Relaxed surfaces of NbTi2Cl3 (C2/m)

Miller indices refer to the conventional cell with roughly a = 5.6 Å, b = 9.8 Å, c = 8.8 Å, beta = 102.3°. A slab's termination, or an adsorbate's site, needn't be the most stable one. Unless it was free, the lattice is the bulk crystal's, which may come from another functional.

A (001) slab (24 Cl, 8 Nb and 16 Ti atoms), relaxed in r2SCAN+D4:
48
Lattice="5.6379 0 0 0 9.6429 0 0 0 28.9115" pbc="T T F"
Cl 4.808 0 7.387
Cl 1.948 1.636 7.399
Cl 4.767 3.185 7.399
Cl 1.989 4.821 7.387
Cl 4.767 6.458 7.399
Cl 1.948 8.006 7.399
Ti 0.02 1.584 9.034
Ti 2.839 3.237 9.034
Ti 2.839 6.406 9.034
Ti 0.02 8.059 9.034
Nb 2.853 0 9.065
Nb 0.034 4.821 9.065
Nb 1.276 0 11.187
Ti 4.109 1.584 11.217
Ti 1.291 3.237 11.217
Nb 4.095 4.821 11.187
Ti 1.291 6.406 11.217
Ti 4.109 8.059 11.217
Cl 4.959 0 12.863
Cl 2.182 1.637 12.851
Cl 5 3.185 12.851
Cl 2.14 4.821 12.863
Cl 5 6.458 12.851
Cl 2.182 8.006 12.851
Cl 1.23 0 16.048
Cl 4.049 4.821 16.048
Cl 4.008 1.637 16.061
Cl 1.189 3.185 16.061
Cl 1.189 6.458 16.061
Cl 4.008 8.006 16.061
Nb 4.913 0 17.724
Ti 2.08 1.584 17.694
Ti 4.899 3.237 17.694
Nb 2.094 4.821 17.724
Ti 4.899 6.406 17.694
Ti 2.08 8.059 17.694
Nb 3.336 0 19.847
Nb 0.517 4.821 19.847
Ti 0.531 1.584 19.877
Ti 3.35 3.237 19.877
Ti 3.35 6.406 19.877
Ti 0.531 8.059 19.877
Cl 1.382 0 21.524
Cl 4.241 1.636 21.512
Cl 1.422 3.185 21.512
Cl 4.2 4.821 21.524
Cl 1.422 6.458 21.512
Cl 4.241 8.006 21.512
